Relaxed point defects in Zr2N2S (P-3m1)

Each is one defect in a periodic cell, named by the atoms that it adds and removes. Nearby atoms may have rearranged, and its site needn't be the most stable one. Unless it was free, the lattice is the bulk crystal's, which may come from another functional.

Zr in place of one S atom (N24S11Zr25, charge +5, atomic moments summing to 0.8 μB), loosely relaxed in r2SCAN+rVV10:
60
Lattice="7.2191 0 -6.4213 -3.6096 6.2519 -6.4213 3.6096 6.2519 6.4213" pbc="T T T"
N 5.41 5.111 -8.748
N 3.677 8.424 -8.744
N 1.742 5.25 -8.487
Zr 5.394 7.214 -8.365
Zr 3.589 4.21 -8.174
Zr 1.881 7.412 -8.185
S 5.482 3.094 -6.395
S -0.097 6.2 -6.399
S 3.661 6.271 -6.398
S 5.306 9.185 -6.428
Zr 6.469 11.251 -6.421
Zr -0.038 8.199 -4.688
Zr 3.709 2.171 -4.512
Zr 1.845 5.165 -4.525
Zr 5.47 5.282 -4.497
Zr 3.539 8.326 -4.465
Zr 7.162 8.379 -4.529
Zr 7.252 2.207 -4.433
Zr -1.717 5.138 -4.419
N 7.058 10.642 -4.281
N -1.924 7.19 -4.179
N 3.691 4.221 -4.056
N 1.78 7.233 -4.12
Zr 5.194 11.577 -4.051
N 5.51 1.109 -4.005
N 0.053 4.069 -4.045
N 7.341 4.304 -4.02
N 5.387 7.357 -4.045
N 3.507 10.395 -3.952
N -0.064 8.177 -2.507
N 7.188 8.473 -2.39
Zr 0.137 10.227 -2.355
N 0.051 1.975 -2.302
N 3.709 2.139 -2.326
N 1.822 5.161 -2.34
N 5.488 5.285 -2.3
N 3.52 8.322 -2.284
N 1.754 11.508 -2.348
N 9.305 5.258 -2.144
Zr 1.929 1.071 -1.98
Zr 8.988 7.415 -2.028
Zr 0.047 4.108 -1.858
Zr 3.669 4.209 -1.875
Zr 7.271 4.242 -1.881
Zr 1.752 7.206 -1.931
Zr 5.379 7.361 -1.901
Zr 3.518 10.377 -1.755
S 1.785 3.085 -0.021
S 5.502 3.178 -0.01
S 7.586 6.206 0.035
S 0.001 6.287 -0.011
S 3.645 6.316 -0.008
S 5.427 9.335 0.033
S 1.52 9.578 -0.034
Zr 5.446 5.237 1.811
Zr 1.843 5.264 1.762
Zr 3.692 8.287 1.91
N 3.633 4.111 2.081
N 1.781 7.333 2.3
N 5.544 7.302 2.313

Zr in place of one S atom (N24S11Zr25, charge -1, atomic moments summing to 0.6 μB), loosely relaxed in r2SCAN+rVV10:
60
Lattice="7.2191 0 -6.4213 -3.6096 6.2519 -6.4213 3.6096 6.2519 6.4213" pbc="T T T"
N 3.591 8.32 -8.751
N 1.787 5.218 -8.729
N 5.429 5.241 -8.578
Zr 3.606 4.192 -8.328
Zr 1.781 7.308 -8.312
Zr 5.41 7.346 -8.246
S 5.498 9.532 -6.452
S 1.812 3.142 -6.421
S 5.387 3.093 -6.419
S -0.163 6.221 -6.37
S 3.574 6.281 -6.395
S 7.218 6.284 -6.4
S 1.813 9.372 -6.433
Zr 7.219 2.01 -4.559
Zr 5.392 5.216 -4.553
Zr 0.021 8.318 -4.552
Zr 3.593 2.088 -4.514
Zr 1.84 5.198 -4.498
Zr 3.617 8.359 -4.517
Zr 7.258 8.378 -4.513
Zr 5.351 11.528 -4.483
Zr -1.612 5.313 -4.244
N 7.311 10.529 -4.186
N 5.383 1.068 -4.059
N 7.139 4.125 -4.136
N 3.61 4.162 -4.073
N 1.826 7.283 -4.091
N 5.434 7.322 -4.105
N 0.103 4.133 -3.98
N -1.771 7.395 -3.977
N 3.536 10.429 -4.041
N 8.843 5.226 -2.475
N 5.382 5.248 -2.371
N 0.034 8.277 -2.365
N 3.628 8.345 -2.36
N 7.228 8.384 -2.371
N -0.034 2.093 -2.312
N 3.605 2.1 -2.336
N 1.834 5.214 -2.31
Zr -0.233 10.338 -2.17
N 1.656 11.406 -2.197
Zr 7.139 4.163 -1.962
Zr 1.755 1.083 -1.902
Zr 3.613 4.173 -1.875
Zr 9.043 7.247 -1.864
Zr 1.829 7.293 -1.895
Zr 5.433 7.325 -1.921
Zr 3.557 10.416 -1.883
Zr 0.042 4.142 -1.807
S 1.783 3.084 -0.01
S 3.636 6.255 -0.02
S 7.205 6.251 0.003
S 1.94 9.195 0.026
Zr 0.631 11.403 0.022
Zr 1.705 5.232 1.813
Zr 5.369 5.224 1.912
Zr 3.607 8.335 1.919
N 3.556 4.189 2.164
N 1.807 7.294 2.35
N 5.395 7.279 2.358

Zr in place of one S atom (N24S11Zr25, charge -3, atomic moments summing to 0.6 μB), loosely relaxed in r2SCAN+rVV10:
60
Lattice="7.2191 0 -6.4213 -3.6096 6.2519 -6.4213 3.6096 6.2519 6.4213" pbc="T T T"
N 1.805 5.178 -8.718
N 3.541 8.294 -8.741
N 5.446 5.249 -8.584
Zr 3.624 4.199 -8.354
Zr 1.733 7.274 -8.324
Zr 5.41 7.392 -8.277
S 5.485 9.518 -6.451
S 1.815 3.142 -6.42
S 5.388 3.105 -6.419
S -0.152 6.214 -6.383
S 3.583 6.277 -6.398
S 7.226 6.288 -6.401
S 1.81 9.362 -6.435
Zr 7.219 2.015 -4.534
Zr 3.585 2.079 -4.499
Zr 1.84 5.205 -4.502
Zr 5.397 5.21 -4.544
Zr 0.013 8.316 -4.535
Zr 3.633 8.36 -4.513
Zr 7.25 8.377 -4.512
Zr 5.326 11.523 -4.469
Zr -1.603 5.288 -4.246
N 7.313 10.53 -4.199
N 5.385 1.073 -4.064
N 7.131 4.129 -4.137
N 3.614 4.167 -4.072
N 1.841 7.29 -4.103
N 5.447 7.295 -4.105
N 3.517 10.401 -4.06
N 0.125 4.125 -3.98
N -1.779 7.352 -4.013
N 5.402 5.242 -2.363
N 8.836 5.279 -2.45
N 0.077 8.257 -2.361
N 3.645 8.347 -2.356
N 7.236 8.378 -2.37
N -0.025 2.105 -2.311
N 3.587 2.14 -2.328
N 1.848 5.213 -2.307
Zr -0.285 10.309 -2.185
N 1.599 11.413 -2.202
Zr 7.173 4.13 -1.959
Zr 1.763 1.069 -1.905
Zr 3.632 4.18 -1.88
Zr 1.851 7.293 -1.913
Zr 5.443 7.326 -1.926
Zr 3.551 10.448 -1.897
Zr 0.056 4.157 -1.812
Zr 9.049 7.271 -1.85
S 1.778 3.085 0
S 3.642 6.257 -0.018
S 7.201 6.253 0.02
S 1.937 9.215 0.03
Zr 0.589 11.401 0.019
Zr 1.704 5.226 1.829
Zr 3.603 8.338 1.925
Zr 5.369 5.237 1.962
N 3.559 4.201 2.153
N 1.808 7.308 2.348
N 5.38 7.315 2.348

One N vacancy (N47S24Zr48, charge +3), relaxed in r2SCAN+rVV10:
119
Lattice="10.8287 6.2519 0 0 12.5039 0 0 0 12.8426" pbc="T T T"
S 7.266 6.279 0.036
S 10.826 12.449 0.036
S 3.561 12.531 0.036
Zr 10.827 8.336 1.607
Zr 3.599 2.08 1.91
Zr 1.799 5.2 1.911
Zr 5.405 5.205 1.871
Zr 9.027 5.219 1.911
Zr 0.001 8.344 1.871
Zr 3.61 8.334 1.856
Zr 7.229 8.334 1.91
Zr 1.801 11.47 1.909
Zr 5.421 11.455 1.871
Zr 9.03 11.452 1.91
Zr 7.22 14.586 1.857
N 7.213 4.173 2.325
N 1.797 7.294 2.326
N 5.415 7.287 2.326
N 3.612 10.424 2.326
N 5.411 13.538 2.326
N 9.031 13.547 2.326
N 3.578 4.149 2.353
N 7.248 10.402 2.352
N 10.827 16.707 2.353
N 1.638 1.136 2.505
N 9.184 7.389 2.504
N 10.826 10.232 2.504
N 3.609 8.335 4.043
N 7.217 14.587 4.044
N 5.384 5.19 4.054
N 8.97 5.181 4.069
N 1.801 5.269 4.07
N 7.166 8.304 4.07
N 1.857 11.434 4.07
N 5.442 11.444 4.055
N 9.023 11.521 4.07
N 3.659 14.555 4.069
N 10.827 14.621 4.054
Zr 3.599 4.164 4.524
Zr 1.805 7.347 4.509
Zr 5.364 7.269 4.509
Zr 3.651 10.39 4.51
Zr 7.223 10.415 4.524
Zr 5.46 13.522 4.51
Zr 9.017 13.599 4.51
Zr 7.173 16.641 4.51
Zr 10.827 16.681 4.523
Zr 8.835 7.186 4.6
Zr 10.825 10.634 4.6
Zr 1.989 13.439 4.6
S 1.703 3.067 6.236
S 10.827 6.367 6.237
S 9.121 9.319 6.24
S 3.584 6.243 6.412
S 7.169 6.222 6.409
S 1.806 9.402 6.412
S 5.431 9.362 6.413
S 3.655 12.477 6.41
S 7.24 12.494 6.411
S 10.827 12.559 6.409
S 5.393 15.614 6.411
S 9.02 15.654 6.411
Zr -0.001 2.083 8.305
Zr 1.798 5.237 8.313
Zr 5.39 5.193 8.312
Zr 8.997 5.198 8.313
Zr 3.609 8.334 8.309
Zr 7.197 8.315 8.313
Zr 0 8.363 8.313
Zr 5.439 11.448 8.312
Zr 1.833 11.451 8.314
Zr 9.027 11.489 8.312
Zr 3.632 14.568 8.313
Zr 7.22 14.585 8.307
N 1.801 1.043 8.716
N 3.572 4.147 8.731
N 9.023 7.293 8.717
N 7.253 10.398 8.733
N 10.826 10.418 8.717
N -0.001 10.461 8.732
N 7.201 4.165 8.763
N 1.795 7.308 8.764
N 5.404 7.278 8.764
N 3.626 10.418 8.764
N 5.423 13.532 8.763
N 9.031 13.56 8.763
N 1.794 5.219 10.477
N 5.398 5.2 10.494
N 9.011 5.211 10.478
N 3.608 8.335 10.495
N 7.213 8.322 10.477
N 10.826 8.335 10.472
N -0.001 8.353 10.494
N 1.817 11.464 10.477
N 5.427 11.452 10.493
N 9.03 11.47 10.477
N 3.612 14.575 10.477
N 7.218 14.586 10.494
Zr 3.598 4.164 10.93
Zr 7.209 4.164 10.946
Zr 1.803 7.303 10.948
Zr 5.403 7.288 10.948
Zr 9.016 7.291 10.911
Zr 3.614 10.414 10.947
Zr 7.223 10.414 10.93
Zr 10.825 10.424 10.912
Zr 1.806 13.544 10.911
Zr 5.419 13.541 10.946
Zr 9.022 13.554 10.946
Zr 10.828 16.681 10.93
S 1.822 3.135 12.814
S 5.393 3.121 12.841
S 3.595 6.234 12.841
S 1.796 9.397 12.841
S 5.433 9.374 12.841
S 9.003 9.389 12.813
S -0.001 12.483 12.814
S 7.23 12.488 12.84
S 9.03 15.648 12.841
